Relaxed structures from a DFT study of a Si dangling bond (backed by two O and one Si) near the interface of SiO2 on Si(001) (model 2)

They can include metastable forms and reference structures, such as a clean host or a free molecule. Learned potentials proposed many of the starting structures, and made any amorphous part.

A reaction's end (H6O84Si167, charge -1, net moment 1 μB), relaxed in r2SCAN:
257
Lattice="12.1738 0 0 0 12.1738 0 0.0833 -0.0539 29.9199" pbc="T T T"
H 12.124 8.177 0.049
Si 9.072 6.938 0.205
Si 7.036 10.737 0.538
Si 4.1 5.243 0.658
O 7.854 7.921 0.659
Si 0.933 0.409 0.819
O 8.61 5.562 0.921
O 3.854 6.795 1.046
H 3.531 1.23 1.112
Si 10.064 3.006 1.126
Si 11.166 7.754 1.086
O 2.048 11.425 1.132
Si 4.917 1.756 1.217
Si 0.023 4.096 1.232
Si 10.914 11.643 1.269
Si 7.319 8.835 1.936
O 2.988 9.105 1.87
Si 6.152 0.049 2.208
Si 8.733 4.596 2.242
Si 1.136 2.335 2.301
Si 4.739 3.76 2.36
Si 3.539 7.654 2.402
Si 2.516 10.568 2.446
Si 9.923 1.144 2.498
Si 12.058 6.074 2.462
Si 10.997 9.652 2.466
Si 6.734 4.284 3.53
Si 5.585 8.007 3.496
Si 7.925 0.666 3.638
Si 9.031 9.194 3.616
Si 4.353 11.502 3.609
Si 2.96 3.013 3.675
Si 1.797 6.688 3.699
Si 10.274 5.473 3.819
Si 0.64 10.231 3.822
Si 11.651 1.818 3.881
Si 6.126 6.138 4.89
Si 3.679 1.173 4.97
Si 7.303 2.49 4.983
Si 2.392 4.851 5.043
Si 9.638 7.363 5.042
Si 4.939 9.722 5.009
Si 8.49 11 5.015
Si 0.051 12.113 5.13
Si 10.97 3.668 5.152
Si 1.225 8.443 5.163
Si 5.484 1.846 6.345
Si 4.287 5.498 6.302
Si 1.895 0.578 6.413
Si 9.105 3.053 6.415
Si 7.851 6.721 6.397
Si 11.501 7.909 6.424
Si 3.103 9.109 6.399
Si 6.701 10.374 6.401
Si 10.332 11.554 6.399
Si 0.614 4.29 6.476
Si 6.093 0.031 7.733
Si 9.73 1.215 7.748
Si 4.879 3.68 7.707
Si 3.679 7.29 7.742
Si 1.247 2.42 7.76
Si 8.497 4.894 7.756
Si 12.141 6.112 7.805
Si 7.276 8.548 7.764
Si 10.934 9.746 7.777
Si 2.484 10.937 7.769
Si 7.917 0.61 9.104
Si 11.573 1.81 9.099
Si 3.062 3.065 9.103
Si 6.682 4.277 9.115
Si 10.316 5.496 9.14
Si 1.827 6.738 9.112
Si 5.461 7.941 9.129
Si 9.103 9.142 9.122
Si 0.617 10.357 9.104
Si 4.289 11.596 9.115
Si 10.944 3.64 10.444
Si 2.44 4.901 10.449
Si 12.179 -0.007 10.484
Si 3.66 1.235 10.479
Si 7.286 2.422 10.454
Si 6.098 6.125 10.471
Si 9.719 7.342 10.49
Si 1.219 8.559 10.495
Si 4.868 9.785 10.486
Si 8.519 10.971 10.483
Si 1.835 0.605 11.843
Si 5.479 1.822 11.85
Si 9.119 3.014 11.791
Si 0.597 4.285 11.779
Si 4.27 5.516 11.808
Si 11.539 7.972 11.847
Si 6.691 10.401 11.84
Si 7.9 6.763 11.855
Si 3.034 9.217 11.851
Si 10.359 11.535 11.854
Si 1.239 2.474 13.129
Si 8.495 4.861 13.099
Si 12.125 6.106 13.124
Si 3.699 7.375 13.131
Si 9.708 1.188 13.165
Si 4.905 3.688 13.162
Si 7.342 8.636 13.224
Si 6.023 -0.006 13.251
Si 10.96 9.751 13.316
Si 2.399 10.99 13.303
Si 11.581 1.826 14.433
Si 1.808 6.785 14.363
Si 7.887 0.578 14.549
Si 3.08 3.073 14.481
Si 6.727 4.304 14.535
Si 10.272 5.481 14.464
Si 5.501 8.028 14.524
Si 9.115 9.231 14.71
Si 0.588 10.38 14.745
Si 4.221 11.529 14.696
Si 2.553 5.024 15.664
Si 7.386 2.462 15.846
Si 10.948 3.631 15.76
Si 6.361 6.258 15.807
Si 3.653 1.3 15.921
Si 9.403 7.174 15.878
Si 12.117 0.17 16.003
Si 1.184 8.395 15.966
Si 4.879 9.684 16.103
Si 8.398 11.057 16.122
O 7.898 6.621 16.401
Si 0.61 4.51 16.897
Si 4.232 6.083 17.008
Si 11.512 7.328 17.115
Si 10.062 0.282 17.237
Si 5.545 1.966 17.186
Si 9.337 2.625 17.186
Si 1.781 0.932 17.304
Si 3.255 8.282 17.286
Si 6.787 9.893 17.465
O 12.127 5.875 17.557
O 5.276 3.354 17.998
H 2.15 11.984 18.205
O 5.935 0.87 18.306
Si 1.442 3.022 18.455
O 11.443 8.1 18.541
O 9.115 3.409 18.645
Si 4.248 4.421 18.644
O 3.036 8.483 18.919
Si 6.018 11.536 18.918
O 2.863 3.638 19.001
O 9.927 10.123 19.157
Si 10.47 11.633 19.39
Si 10.39 8.658 19.602
O 4.537 11.275 19.582
O 0.423 2.955 19.721
O 9.099 7.694 19.714
O 12.041 11.666 19.869
O 6.495 7.06 20.018
O 4.883 4.901 20.051
Si 8.871 3.188 20.235
O 7.046 11.644 20.194
O 7.877 1.94 20.44
Si 2.991 8.278 20.524
O 9.622 0.028 20.655
Si 7.79 7.816 20.692
O 2.333 -0.032 20.76
Si 5.358 6.225 20.825
H 7.463 9.251 20.899
Si 3.673 11.224 20.931
Si 8.075 0.422 20.97
O 10.286 2.869 20.954
O 8.181 4.447 21.02
O 1.517 7.82 21
O 11.186 8.821 20.995
Si 11.882 2.762 21.145
O 4.075 7.187 21.058
O 3.276 9.691 21.246
Si 0.76 12.098 21.159
O 0.207 1.337 21.723
Si 0.108 7.931 21.772
O 11.663 6.44 21.857
O 0.119 3.888 22.216
O 6.077 5.658 22.174
O 4.547 11.731 22.195
O 0.672 11.029 22.35
H 7.865 0.32 22.42
Si 7.308 4.621 22.39
O 6.736 3.162 22.821
Si 11.985 5.288 22.932
O 0.22 8.638 23.236
O 8.212 5.144 23.636
Si 0.076 10.215 23.589
O 1.129 5.767 23.72
O 4.945 1.513 23.841
O 10.717 10.702 23.804
Si 4.587 12.123 23.751
O 10.798 5.223 24.011
Si 6.139 2.522 24.177
O 3.138 11.847 24.414
Si 9.418 4.714 24.628
O 5.702 11.316 24.583
O 9.519 3.096 24.721
O 8.211 10.604 24.765
O 0.945 10.504 24.935
O 7.305 1.73 24.993
O 3.241 5.161 24.979
O 5.597 6.33 24.968
O 6.338 8.832 24.957
Si 9.732 11.043 25.037
O 5.527 3.719 25.066
Si 1.66 5.373 25.176
O 9.685 0.479 25.283
Si 6.73 10.35 25.335
Si 8.846 1.849 25.492
Si 4.747 5.055 25.479
Si 2.392 10.948 25.518
O 0.976 3.954 25.61
Si 6.058 7.563 25.895
O 3.306 9.667 25.904
O 9.225 5.387 26.095
O 1.321 6.591 26.199
O 10.295 10.117 26.237
O 2.924 2.447 26.566
O 7.4 7.201 26.717
O 0.466 1.528 26.804
Si 1.383 2.889 26.768
O 2.185 11.741 26.912
O 4.882 7.885 26.958
O 6.667 10.519 26.967
O 8.852 2.232 27.058
O 4.719 5.117 27.099
H 3.629 2.638 27.194
Si 8.292 5.979 27.278
Si 3.744 8.966 27.305
O 12.04 8.476 27.493
Si 1.11 7.401 27.588
Si 11.142 9.844 27.573
Si 0.914 0.21 27.669
O 7.303 4.782 27.765
O 12.018 11.185 27.833
O 2.445 8.257 27.955
O 5.432 2.893 28.079
Si 5.763 4.487 28.144
O 1.132 3.662 28.151
O 5.514 0.275 28.265
O 4.427 10.035 28.329
Si 5.843 10.848 28.352
O 9.298 0.133 28.509
O 9.162 6.563 28.52
Si 8.901 1.704 28.564
O 0.909 6.251 28.728
O 10.03 9.766 28.777
Si 5.872 1.655 29.042
O 1.259 0.738 29.165
O 7.466 1.804 29.295
Si 1.302 4.763 29.3
O 9.89 2.631 29.438
O 5.479 5.122 29.594
Si 9.408 11.073 29.595
O 2.876 4.706 29.745

A reaction's end (H6O84Si167, charge -1, net moment 1 μB), relaxed in r2SCAN:
257
Lattice="12.1738 0 0 0 12.1738 0 0.0833 -0.0539 29.9199" pbc="T T T"
H 12.107 8.172 0.046
Si 9.063 6.946 0.211
Si 7.026 10.748 0.541
Si 4.103 5.245 0.669
O 7.85 7.938 0.653
Si 0.934 0.409 0.818
O 8.586 5.569 0.917
H 3.522 1.237 1.097
Si 10.062 3.011 1.086
O 3.855 6.797 1.054
Si 11.158 7.751 1.092
O 2.044 11.421 1.135
Si 4.909 1.76 1.215
Si 0.023 4.097 1.22
Si 10.91 11.643 1.253
Si 7.316 8.841 1.941
O 2.985 9.1 1.873
Si 6.143 0.053 2.214
Si 8.733 4.589 2.229
Si 1.136 2.333 2.297
Si 4.735 3.757 2.369
Si 3.539 7.652 2.413
Si 9.919 1.152 2.474
Si 12.055 6.067 2.464
Si 10.991 9.655 2.461
Si 2.511 10.563 2.451
Si 6.739 4.271 3.53
Si 5.588 8.001 3.501
Si 7.929 0.66 3.631
Si 9.029 9.186 3.617
Si 4.349 11.497 3.614
Si 2.959 3 3.682
Si 1.798 6.675 3.705
Si 10.268 5.459 3.815
Si 0.635 10.22 3.825
Si 11.644 1.812 3.872
Si 6.125 6.124 4.887
Si 3.678 1.161 4.977
Si 7.307 2.477 4.984
Si 2.393 4.836 5.05
Si 9.644 7.348 5.043
Si 4.938 9.711 5.012
Si 8.493 10.992 5.013
Si 0.048 12.104 5.128
Si 10.967 3.657 5.155
Si 1.22 8.429 5.169
Si 4.291 5.479 6.307
Si 1.893 0.56 6.419
Si 5.488 1.828 6.351
Si 9.109 3.03 6.424
Si 7.857 6.698 6.396
Si 11.503 7.882 6.44
Si 3.103 9.092 6.403
Si 6.705 10.357 6.401
Si 10.336 11.535 6.405
Si 0.615 4.266 6.484
Si 6.099 0.008 7.74
Si 4.881 3.658 7.718
Si 3.679 7.267 7.747
Si 9.738 1.192 7.761
Si 1.249 2.394 7.771
Si 8.502 4.87 7.762
Si 12.146 6.085 7.82
Si 7.282 8.527 7.763
Si 10.941 9.725 7.782
Si 2.481 10.917 7.775
Si 7.923 0.577 9.113
Si 11.583 1.774 9.118
Si 3.068 3.034 9.116
Si 6.689 4.246 9.126
Si 1.836 6.711 9.125
Si 5.467 7.914 9.13
Si 9.11 9.115 9.124
Si 0.621 10.33 9.117
Si 4.293 11.567 9.121
Si 10.32 5.456 9.154
Si 3.667 1.2 10.493
Si 7.29 2.384 10.466
Si 10.944 3.595 10.467
Si 2.445 4.869 10.459
Si 6.099 6.096 10.476
Si 9.729 7.312 10.492
Si 1.226 8.533 10.51
Si 4.874 9.752 10.49
Si 8.529 10.941 10.492
Si 12.194 12.13 10.514
Si 9.118 2.955 11.817
Si 0.602 4.245 11.791
Si 4.276 5.476 11.819
Si 6.699 10.362 11.845
Si 1.858 0.559 11.876
Si 5.485 1.786 11.868
Si 7.913 6.726 11.854
Si 11.546 7.936 11.858
Si 3.047 9.18 11.866
Si 10.363 11.498 11.874
Si 1.251 2.434 13.14
Si 8.502 4.82 13.095
Si 12.123 6.066 13.132
Si 3.69 7.329 13.143
Si 9.71 1.13 13.214
Si 4.906 3.653 13.181
Si 7.354 8.595 13.224
Si 10.981 9.715 13.327
Si 2.432 10.938 13.348
Si 6.035 12.12 13.268
Si 1.803 6.731 14.382
Si 11.599 1.79 14.452
Si 3.084 3.031 14.504
Si 6.742 4.264 14.534
Si 10.27 5.424 14.468
Si 5.519 7.95 14.514
Si 7.87 0.513 14.605
Si 9.142 9.155 14.711
Si 0.602 10.339 14.767
Si 4.267 11.493 14.753
Si 2.539 4.972 15.695
Si 10.966 3.595 15.78
Si 6.353 6.197 15.821
Si 7.397 2.439 15.856
Si 9.403 7.102 15.88
Si 12.151 0.137 16.018
Si 3.668 1.275 15.965
Si 1.16 8.342 15.976
Si 4.861 9.562 16.116
Si 8.491 10.977 16.16
O 7.867 6.649 16.451
Si 0.604 4.479 16.95
Si 4.221 6.022 17.031
Si 11.487 7.282 17.133
Si 5.564 1.98 17.201
Si 9.35 2.596 17.187
Si 10.101 0.272 17.251
Si 1.795 0.904 17.345
Si 3.213 8.214 17.288
Si 6.749 9.947 17.544
O 12.125 5.849 17.613
O 5.303 3.313 18.102
H 2.162 11.953 18.242
O 6.034 0.841 18.258
Si 1.451 2.991 18.507
O 11.336 8.08 18.538
O 9.137 3.368 18.651
Si 4.257 4.393 18.702
O 3 8.53 18.898
O 2.875 3.603 19.048
Si 6.025 11.597 19.018
O 9.894 10.16 19.191
Si 7.278 8.383 19.35
O 8.833 7.837 19.436
Si 10.484 11.652 19.406
O 6.255 7.108 19.495
Si 10.239 8.638 19.558
O 4.53 11.369 19.62
O 0.461 2.905 19.793
O 12.055 11.666 19.869
O 4.864 4.928 20.107
Si 8.899 3.207 20.247
O 7.061 11.69 20.271
O 7.885 1.98 20.51
Si 2.94 8.331 20.503
H 7.051 9.189 20.573
O 9.646 0.073 20.666
Si 5.375 6.357 20.651
O 2.326 0.03 20.806
O 1.443 7.91 20.949
Si 8.114 0.467 21.032
O 10.304 2.887 20.977
O 8.238 4.502 20.972
O 4.072 7.268 20.999
O 10.969 8.656 20.993
Si 3.655 11.273 20.97
Si 11.89 2.737 21.205
O 3.242 9.739 21.222
Si 0.75 12.092 21.18
Si 12.197 7.899 21.727
O 0.157 1.294 21.784
O 11.719 6.358 21.798
O 6.307 5.998 21.938
O 4.558 11.731 22.222
O 0.136 3.836 22.297
Si 7.339 4.791 22.303
O 0.665 10.957 22.302
H 7.928 0.351 22.481
O 6.588 3.417 22.752
Si 12.017 5.275 22.946
O 0.117 8.611 23.191
O 8.252 5.228 23.576
Si 12.225 10.19 23.566
O 1.158 5.784 23.713
Si 4.596 0.013 23.765
O 4.961 1.58 23.756
O 10.714 10.738 23.784
O 10.82 5.293 24.016
Si 6.115 2.642 24.096
O 3.139 11.914 24.415
Si 9.427 4.786 24.609
O 5.709 11.399 24.617
O 9.546 3.171 24.715
O 7.331 1.845 24.827
O 8.205 10.639 24.756
O 6.322 8.88 24.944
O 0.965 10.482 24.878
O 3.244 5.217 25.007
O 5.614 6.353 24.957
Si 9.726 11.091 25.017
O 5.498 3.745 25.09
O 9.669 0.534 25.219
Si 1.66 5.403 25.186
Si 6.727 10.393 25.341
Si 8.838 1.911 25.435
Si 4.748 5.099 25.502
Si 2.388 10.975 25.49
O 0.982 3.976 25.602
Si 6.053 7.604 25.881
O 3.32 9.708 25.872
O 9.202 5.454 26.07
O 1.289 6.623 26.189
O 10.302 10.172 26.214
O 2.922 2.465 26.558
O 7.388 7.252 26.718
O 0.46 1.555 26.807
Si 1.383 2.912 26.766
O 4.861 7.911 26.929
O 2.154 11.753 26.884
O 8.78 2.23 27.014
O 6.676 10.538 26.97
O 4.727 5.165 27.118
H 3.628 2.652 27.188
Si 8.28 6.025 27.274
Si 3.736 9.003 27.282
O 12.02 8.504 27.483
Si 1.095 7.433 27.584
Si 11.125 9.873 27.564
Si 0.903 0.231 27.668
O 7.301 4.816 27.752
O 12.002 11.211 27.832
O 2.428 8.304 27.922
O 5.429 2.92 28.076
O 1.135 3.696 28.14
O 5.518 0.301 28.249
Si 5.768 4.512 28.155
O 4.421 10.065 28.307
Si 5.843 10.872 28.355
O 9.274 0.148 28.486
Si 8.881 1.72 28.531
O 9.155 6.588 28.517
O 0.924 6.279 28.723
O 10.002 9.786 28.752
Si 5.866 1.678 29.041
O 1.27 0.741 29.162
O 7.46 1.837 29.287
Si 1.31 4.787 29.3
O 9.891 2.642 29.389
O 5.492 5.13 29.611
Si 9.39 11.092 29.583
O 2.886 4.721 29.734

A reaction's end (H6O84Si167, charge -1, net moment 1 μB), relaxed in r2SCAN:
257
Lattice="12.1738 0 0 0 12.1738 0 0.0833 -0.0539 29.9199" pbc="T T T"
H 12.117 8.168 0.045
Si 9.07 6.936 0.212
Si 7.038 10.741 0.544
Si 4.104 5.241 0.664
O 7.858 7.931 0.652
Si 0.935 0.41 0.824
O 8.592 5.562 0.921
O 3.858 6.794 1.047
H 3.528 1.235 1.096
Si 10.069 3.009 1.113
Si 11.165 7.749 1.089
O 2.05 11.423 1.129
Si 4.915 1.756 1.216
Si 0.027 4.094 1.229
Si 10.917 11.643 1.266
Si 7.322 8.836 1.938
O 2.99 9.103 1.864
Si 6.15 0.05 2.212
Si 8.735 4.592 2.239
Si 1.14 2.333 2.302
Si 4.74 3.757 2.364
Si 3.542 7.654 2.404
Si 2.517 10.565 2.445
Si 9.924 1.148 2.489
Si 12.061 6.07 2.462
Si 10.997 9.652 2.462
Si 6.738 4.278 3.529
Si 5.589 8.006 3.494
Si 7.928 0.665 3.634
Si 9.032 9.191 3.614
Si 4.352 11.501 3.609
Si 2.963 3.006 3.679
Si 1.802 6.684 3.699
Si 10.272 5.47 3.815
Si 0.641 10.227 3.82
Si 11.649 1.818 3.878
Si 6.124 6.134 4.881
Si 3.68 1.168 4.971
Si 7.305 2.486 4.981
Si 2.394 4.845 5.042
Si 9.645 7.359 5.039
Si 4.94 9.717 5.005
Si 8.493 10.998 5.01
Si 0.052 12.109 5.127
Si 10.966 3.668 5.152
Si 1.225 8.439 5.162
Si 5.486 1.841 6.345
Si 4.289 5.494 6.299
Si 1.894 0.574 6.413
Si 9.105 3.047 6.417
Si 7.854 6.714 6.388
Si 11.504 7.9 6.428
Si 3.105 9.106 6.396
Si 6.703 10.37 6.396
Si 10.335 11.549 6.399
Si 0.614 4.284 6.475
Si 6.096 0.023 7.731
Si 9.734 1.21 7.748
Si 4.877 3.676 7.707
Si 3.677 7.282 7.739
Si 1.246 2.412 7.758
Si 8.498 4.889 7.753
Si 12.145 6.106 7.806
Si 7.278 8.541 7.756
Si 10.938 9.74 7.774
Si 2.481 10.931 7.765
Si 7.92 0.601 9.101
Si 11.575 1.802 9.102
Si 3.061 3.058 9.102
Si 6.681 4.272 9.114
Si 10.317 5.486 9.136
Si 1.832 6.732 9.113
Si 5.462 7.935 9.121
Si 9.106 9.133 9.114
Si 0.618 10.352 9.103
Si 4.289 11.589 9.11
Si 7.287 2.413 10.447
Si 10.944 3.633 10.445
Si 2.44 4.891 10.448
Si 12.183 -0.017 10.489
Si 3.658 1.225 10.475
Si 6.09 6.12 10.468
Si 9.723 7.333 10.485
Si 1.219 8.553 10.494
Si 4.867 9.775 10.477
Si 8.524 10.963 10.476
Si 5.477 1.82 11.843
Si 9.116 3.007 11.786
Si 0.597 4.28 11.782
Si 4.264 5.504 11.81
Si 7.902 6.752 11.845
Si 11.542 7.962 11.846
Si 3.036 9.207 11.848
Si 6.692 10.391 11.827
Si 1.838 0.596 11.85
Si 10.358 11.525 11.853
Si 1.243 2.468 13.127
Si 8.492 4.851 13.092
Si 12.12 6.099 13.128
Si 3.671 7.358 13.132
Si 6.026 -0.016 13.235
Si 9.717 1.184 13.159
Si 4.903 3.681 13.165
Si 7.342 8.626 13.209
Si 10.974 9.742 13.309
Si 2.395 10.972 13.309
Si 11.587 1.82 14.43
Si 1.79 6.777 14.393
Si 7.878 0.598 14.53
Si 3.079 3.068 14.484
Si 6.728 4.294 14.534
Si 10.264 5.463 14.458
Si 5.501 7.984 14.493
Si 9.133 9.191 14.687
Si 4.223 11.546 14.687
Si 0.588 10.363 14.76
Si 2.546 5.008 15.68
Si 10.951 3.622 15.758
Si 6.343 6.236 15.811
Si 3.654 1.304 15.935
Si 7.393 2.465 15.857
Si 9.394 7.142 15.874
Si 12.136 0.165 15.997
Si 1.137 8.379 16.008
Si 4.784 9.629 16.031
Si 8.51 11.087 16.05
O 7.863 6.669 16.421
Si 0.605 4.488 16.907
Si 4.222 6.062 17.033
Si 5.545 1.99 17.188
Si 9.35 2.629 17.189
Si 11.461 7.288 17.161
Si 10.102 0.3 17.253
Si 1.788 0.915 17.316
Si 3.21 8.246 17.306
Si 6.694 10.176 17.309
O 12.123 5.849 17.575
H 7.206 8.891 17.892
O 5.286 3.355 18.039
H 2.159 11.963 18.213
O 5.947 0.875 18.298
Si 1.435 2.998 18.464
O 9.131 3.409 18.65
O 11.292 7.971 18.62
Si 4.238 4.406 18.684
O 3.039 8.507 18.932
O 2.858 3.608 19.01
Si 6.008 11.603 19.011
O 9.924 10.113 19.148
Si 10.483 11.616 19.395
O 4.532 11.302 19.618
O 0.426 2.923 19.736
Si 10.286 8.635 19.667
O 6.445 6.998 19.849
O 8.906 7.797 19.817
O 12.05 11.646 19.874
O 4.835 4.874 20.113
Si 8.888 3.2 20.241
Si 7.379 8.313 20.224
O 7.059 11.671 20.241
O 7.897 1.947 20.451
Si 2.981 8.29 20.538
O 9.639 0.018 20.66
O 2.329 -0.02 20.781
Si 5.357 6.236 20.79
Si 8.112 0.444 21.007
O 10.294 2.867 20.967
O 8.204 4.46 21.012
O 1.493 7.851 20.991
O 11.12 8.795 21.035
Si 3.66 11.235 20.973
O 4.079 7.205 21.052
Si 11.888 2.75 21.164
Si 0.754 12.087 21.175
O 3.272 9.699 21.262
O 0.19 1.317 21.742
Si 0.086 7.926 21.78
O 11.678 6.421 21.851
O 6.163 5.765 22.123
O 0.135 3.875 22.228
O 4.55 11.74 22.218
O 0.675 11.001 22.346
Si 7.329 4.663 22.376
H 7.915 0.349 22.456
O 6.705 3.226 22.806
Si 12.004 5.281 22.94
O 0.209 8.627 23.245
O 8.243 5.171 23.618
Si 0.076 10.206 23.6
O 1.15 5.769 23.714
Si 4.593 -0.029 23.775
O 4.954 1.535 23.829
O 10.722 10.708 23.804
O 10.819 5.23 24.019
Si 6.141 2.554 24.166
O 3.141 11.869 24.428
Si 9.432 4.729 24.631
O 5.71 11.34 24.601
O 9.529 3.111 24.715
O 8.214 10.616 24.764
O 0.956 10.505 24.933
O 7.319 1.754 24.951
O 3.252 5.177 24.983
O 5.609 6.337 24.968
O 6.342 8.844 24.956
Si 9.735 11.053 25.039
O 5.533 3.732 25.078
Si 1.67 5.38 25.18
O 9.69 0.491 25.266
Si 6.736 10.36 25.345
Si 8.852 1.862 25.482
Si 4.755 5.069 25.492
Si 2.398 10.957 25.527
O 0.987 3.959 25.603
Si 6.065 7.574 25.895
O 3.316 9.678 25.901
O 9.227 5.4 26.093
O 1.32 6.6 26.193
O 10.301 10.125 26.233
O 2.936 2.467 26.55
O 7.409 7.213 26.715
O 0.476 1.534 26.801
Si 1.393 2.895 26.766
O 2.188 11.747 26.919
O 8.841 2.231 27.048
O 4.885 7.893 26.953
O 6.677 10.52 26.973
O 4.726 5.132 27.109
H 3.633 2.613 27.2
Si 8.295 5.988 27.282
Si 3.75 8.975 27.306
O 12.043 8.483 27.489
Si 1.112 7.407 27.588
Si 11.142 9.849 27.576
Si 0.914 0.217 27.676
O 7.304 4.789 27.759
O 12.018 11.192 27.827
O 2.448 8.265 27.947
O 5.435 2.898 28.077
O 1.141 3.669 28.145
Si 5.768 4.492 28.152
O 5.522 0.282 28.256
O 4.432 10.043 28.326
Si 5.851 10.855 28.361
O 9.293 0.133 28.501
O 9.166 6.565 28.522
Si 8.903 1.705 28.558
O 0.917 6.253 28.722
O 10.028 9.77 28.773
Si 5.876 1.66 29.044
O 1.259 0.744 29.168
O 7.47 1.816 29.291
Si 1.309 4.765 29.301
O 9.901 2.63 29.422
O 5.488 5.121 29.602
Si 9.407 11.077 29.596
O 2.884 4.71 29.738
